Relaxed structures: Fm-3m CdF2(111) on F-43m ZnS(111)A

4 cells of CdF2(111) on 4 of ZnS(111)A, with [1-10] along [10-1]; the film is strained by −0.1% and −0.1% in the plane and +0.4% along its normal. The learned potential PET-MAD placed the film on the substrate, for up to three pairs of terminations. DFT then relaxed up to 6 Å on each side of the interface, with the rest of the substrate held and the rest of the film rigid, and the same atoms of each slab alone.

The interface (24 Cd, 48 F, 32 S and 32 Zn atoms), relaxed in r2SCAN+rVV10:
136
Lattice="7.595 0 0 -3.7975 6.5775 0 0 0 56" pbc="T T F"
Zn -0.002 6.574 6.986
S 3.798 4.388 7.719
S 1.969 1.057 7.803
S 5.622 1.058 7.796
S 0.003 4.468 7.816
Zn -0.002 2.191 8.387
Zn 3.796 2.352 8.699
Zn -2.036 5.405 8.704
Zn 2.04 5.409 8.702
S 0 2.194 10.794
S 3.797 2.2 10.997
S -1.904 5.479 11.003
S 1.905 5.481 10.999
Zn 0.001 0.033 11.714
Zn 3.798 0.003 11.72
Zn -1.873 3.274 11.712
Zn 1.873 3.276 11.711
S 0 0 14.039
S 3.798 0 14.039
S -1.899 3.289 14.039
S 1.899 3.289 14.039
Zn 1.899 1.096 14.814
Zn 5.696 1.096 14.814
Zn 0 4.385 14.814
Zn 3.797 4.385 14.814
S 1.899 1.096 17.139
S 5.696 1.096 17.139
S 0 4.385 17.139
S 3.797 4.385 17.139
Zn 0 2.192 17.914
Zn 3.797 2.192 17.914
Zn -1.899 5.481 17.914
Zn 1.899 5.481 17.914
S 0 2.192 20.24
S 3.797 2.192 20.24
S -1.899 5.481 20.24
S 1.899 5.481 20.24
Zn 0 0 21.015
Zn 3.798 0 21.015
Zn -1.899 3.289 21.015
Zn 1.899 3.289 21.015
S 0 0 23.341
S 3.798 0 23.341
S -1.899 3.289 23.341
S 1.899 3.289 23.341
Zn 1.899 1.096 24.116
Zn 5.696 1.096 24.116
Zn 0 4.385 24.116
Zn 3.797 4.385 24.116
S 1.891 1.089 26.434
S 5.705 1.089 26.434
S 3.798 4.392 26.434
S 0.001 4.383 26.464
Zn 3.798 2.19 27.145
Zn 0.001 2.175 27.261
Zn -1.912 5.486 27.261
Zn 1.913 5.486 27.261
S 3.799 2.188 29.499
S 0.002 2.024 29.589
S -2.04 5.559 29.59
S 2.043 5.559 29.589
Zn -1.796 3.343 29.816
Zn 1.8 3.342 29.816
Zn 0.002 6.456 29.816
F 3.799 0.012 31.901
F 1.916 3.275 31.901
F 5.683 3.274 31.901
F 3.799 6.571 32.113
Cd 0.002 2.151 32.636
Cd -1.927 5.493 32.637
Cd 1.931 5.493 32.637
Cd 3.799 2.187 32.715
F 0.002 4.378 33.37
F 1.949 1.118 33.454
F 5.65 1.119 33.453
F 3.799 4.324 33.453
F 0.002 2.186 34.955
F 3.799 2.186 35.043
F -1.896 5.476 34.955
F 1.9 5.474 34.956
Cd 0.001 4.378 35.732
Cd 1.898 1.089 35.766
Cd 5.7 1.088 35.765
Cd 3.8 4.382 35.765
F -1.883 3.29 36.529
F 1.887 3.291 36.528
F 0.002 6.554 36.528
F 3.799 6.571 36.527
F 1.9 1.09 38.075
F 5.698 1.09 38.075
F 0.001 4.379 38.075
F 3.799 4.379 38.075
Cd 1.9 3.282 38.854
Cd 5.698 3.282 38.854
Cd 0.001 6.571 38.854
Cd 3.799 6.571 38.854
F 0.001 2.186 39.633
F 3.799 2.186 39.633
F -1.897 5.475 39.633
F 1.9 5.475 39.633
F 1.9 3.282 41.192
F 5.698 3.282 41.192
F 0.001 6.571 41.192
F 3.799 6.571 41.192
Cd 0.001 2.186 41.971
Cd 3.799 2.186 41.971
Cd -1.897 5.475 41.971
Cd 1.9 5.475 41.971
F 1.9 1.09 42.75
F 5.698 1.09 42.75
F 0.001 4.379 42.75
F 3.799 4.379 42.75
F 0.001 2.186 44.29
F 3.798 2.186 44.29
F -1.898 5.474 44.29
F 1.9 5.474 44.29
Cd 1.901 1.09 45.075
Cd 5.698 1.09 45.075
Cd 0.002 4.379 45.075
Cd 3.799 4.379 45.075
F -1.896 3.284 45.84
F 1.901 3.284 45.84
F -3.795 6.572 45.84
F 0.002 6.572 45.84
F 1.902 1.091 47.384
F 5.7 1.091 47.384
F 0.004 4.38 47.384
F 3.801 4.38 47.384
Cd -1.894 3.284 48.182
Cd 1.904 3.284 48.182
Cd -3.793 6.573 48.182
Cd 0.005 6.573 48.182
F 0.003 2.19 48.966
F 3.8 2.19 48.966
F -1.896 5.479 48.966
F 1.902 5.479 48.966

The strained slab of Fm-3m CdF2(111) alone (24 Cd and 48 F atoms), relaxed in r2SCAN+rVV10:
72
Lattice="7.595 0 0 -3.7975 6.5775 0 0 0 30.24" pbc="T T F"
F 1.899 3.284 6.578
F 5.697 3.285 6.579
F 0.001 6.573 6.579
F 3.798 6.573 6.579
Cd 0.001 2.188 7.363
Cd 3.798 2.188 7.362
Cd -1.898 5.477 7.362
Cd 1.9 5.476 7.362
F 1.9 1.092 8.136
F 5.697 1.092 8.136
F 0.001 4.381 8.136
F 3.799 4.381 8.136
F 0 2.187 9.688
F 3.798 2.186 9.688
F -1.899 5.475 9.688
F 1.899 5.475 9.687
Cd 1.899 1.09 10.463
Cd 5.697 1.09 10.463
Cd 0 4.38 10.463
Cd 3.797 4.378 10.463
F 1.898 3.282 11.236
F 5.696 3.282 11.236
F 0 6.572 11.236
F 3.798 6.571 11.236
F 1.898 1.089 12.782
F 5.696 1.089 12.782
F 0 4.378 12.782
F 3.797 4.378 12.782
Cd 1.898 3.281 13.561
Cd 5.696 3.281 13.561
Cd 0 6.57 13.561
Cd 3.797 6.57 13.561
F 0 2.185 14.341
F 3.797 2.185 14.341
F -1.899 5.474 14.341
F 1.898 5.474 14.341
F 1.898 3.281 15.899
F 5.696 3.281 15.899
F 0 6.57 15.899
F 3.797 6.57 15.899
Cd 0 2.185 16.678
Cd 3.797 2.185 16.678
Cd -1.899 5.474 16.678
Cd 1.898 5.474 16.678
F 1.898 1.089 17.457
F 5.696 1.089 17.457
F 0 4.378 17.457
F 3.797 4.378 17.457
F -0.001 2.185 18.997
F 3.796 2.185 18.997
F -1.9 5.473 18.997
F 1.898 5.473 18.997
Cd 1.899 1.089 19.783
Cd 5.696 1.089 19.783
Cd 0 4.378 19.783
Cd 3.797 4.378 19.783
F 1.899 3.283 20.547
F 5.697 3.283 20.547
F 0.001 6.571 20.547
F 3.798 6.571 20.547
F 1.9 1.09 22.092
F 5.698 1.09 22.092
F 0.002 4.379 22.092
F 3.799 4.379 22.092
Cd -1.896 3.283 22.89
Cd 1.902 3.283 22.89
Cd -3.794 6.572 22.89
Cd 0.003 6.572 22.89
F 0.001 2.189 23.673
F 3.799 2.189 23.673
F -1.898 5.478 23.673
F 1.9 5.478 23.673

The interface (24 Cd, 48 F, 32 S and 32 Zn atoms), relaxed in r2SCAN+rVV10:
136
Lattice="7.595 0 0 -3.7975 6.5775 0 0 0 56" pbc="T T F"
S 1.9 1.062 6.815
S -0.032 4.409 6.818
S 3.834 4.409 6.816
Zn 0.385 2.419 7.749
Zn 3.415 2.419 7.747
Zn 1.9 5.043 7.748
Zn -1.897 5.488 7.69
S -0.017 2.185 10.013
S 3.81 2.186 10.012
S -1.898 5.483 10.035
S 1.898 5.5 10.012
Zn -1.901 3.311 10.791
Zn 1.896 3.291 10.804
Zn -3.78 6.568 10.792
Zn -0.018 6.57 10.791
S 0 0 13.121
S 3.798 0 13.121
S -1.899 3.289 13.121
S 1.899 3.289 13.121
Zn 1.899 1.096 13.896
Zn 5.696 1.096 13.896
Zn 0 4.385 13.896
Zn 3.797 4.385 13.896
S 1.899 1.096 16.221
S 5.696 1.096 16.221
S 0 4.385 16.221
S 3.797 4.385 16.221
Zn 0 2.192 16.996
Zn 3.797 2.192 16.996
Zn -1.899 5.481 16.996
Zn 1.899 5.481 16.996
S 0 2.192 19.322
S 3.797 2.192 19.322
S -1.899 5.481 19.322
S 1.899 5.481 19.322
Zn 0 0 20.097
Zn 3.798 0 20.097
Zn -1.899 3.289 20.097
Zn 1.899 3.289 20.097
S 0 0 22.422
S 3.798 0 22.422
S -1.899 3.289 22.422
S 1.899 3.289 22.422
Zn 1.899 1.096 23.198
Zn 5.696 1.096 23.198
Zn 0 4.385 23.198
Zn 3.797 4.385 23.198
S 1.918 1.065 25.52
S 5.677 1.129 25.511
S 0.032 4.378 25.53
S 3.804 4.412 25.535
Zn 0.018 2.166 26.255
Zn 3.776 2.219 26.302
Zn -1.865 5.456 26.334
Zn 1.909 5.528 26.3
S 0.038 2.111 28.565
S 3.721 2.267 28.628
S 1.907 5.606 28.63
S -1.811 5.404 28.679
Zn 5.73 3.172 29.305
Zn 1.801 3.396 29.315
Zn 3.79 0.096 29.409
Zn -3.701 6.522 29.391
F 5.833 2.704 31.162
F 3.602 0.369 31.333
F -3.389 6.344 31.312
S 1.402 3.735 31.538
Cd 1.444 1.583 32.725
Cd -0.445 4.945 32.716
Cd 5.081 1.632 32.904
Cd 3.232 4.962 32.902
F -2.339 4.07 33.358
F -0.445 0.894 33.543
F 1.314 6.071 33.509
F 3.249 2.602 33.585
F -1.414 6.574 33.809
F -0.34 4.611 35.018
F 3.325 5.028 35.145
F 5.197 1.732 35.179
F 1.336 1.85 35.234
Cd 3.276 0.645 35.845
Cd 7.106 0.649 35.907
Cd 5.25 3.905 35.877
Cd 1.471 3.909 36.016
F -2.324 6.076 36.636
F 3.352 2.818 36.713
F 1.356 6.112 36.671
F -0.542 2.775 36.787
F 3.309 0.613 38.249
F 7.106 0.613 38.249
F 1.41 3.902 38.249
F 5.207 3.902 38.249
Cd -0.489 2.806 39.028
Cd 3.309 2.806 39.028
Cd -2.388 6.094 39.028
Cd 1.41 6.094 39.028
F 1.41 1.709 39.807
F 5.207 1.709 39.807
F -0.489 4.998 39.807
F 3.309 4.998 39.807
F -0.489 2.806 41.365
F 3.309 2.806 41.365
F -2.388 6.094 41.365
F 1.41 6.094 41.365
Cd 1.41 1.709 42.145
Cd 5.207 1.709 42.145
Cd -0.489 4.998 42.145
Cd 3.309 4.998 42.145
F 3.309 0.613 42.924
F 7.106 0.613 42.924
F 1.41 3.902 42.924
F 5.207 3.902 42.924
F 1.409 1.709 44.464
F 5.207 1.709 44.464
F -0.489 4.998 44.464
F 3.308 4.998 44.464
Cd 3.309 0.613 45.249
Cd 7.107 0.613 45.249
Cd 1.41 3.902 45.249
Cd 5.208 3.902 45.249
F -0.488 2.807 46.014
F 3.31 2.807 46.014
F -2.387 6.096 46.014
F 1.411 6.096 46.014
F 3.311 0.615 47.558
F 7.108 0.615 47.558
F 1.412 3.903 47.558
F 5.209 3.903 47.558
Cd -0.485 2.808 48.356
Cd 3.312 2.808 48.356
Cd -2.384 6.096 48.356
Cd 1.413 6.096 48.356
F 1.411 1.713 49.14
F 5.209 1.713 49.14
F -0.487 5.002 49.14
F 3.31 5.002 49.14
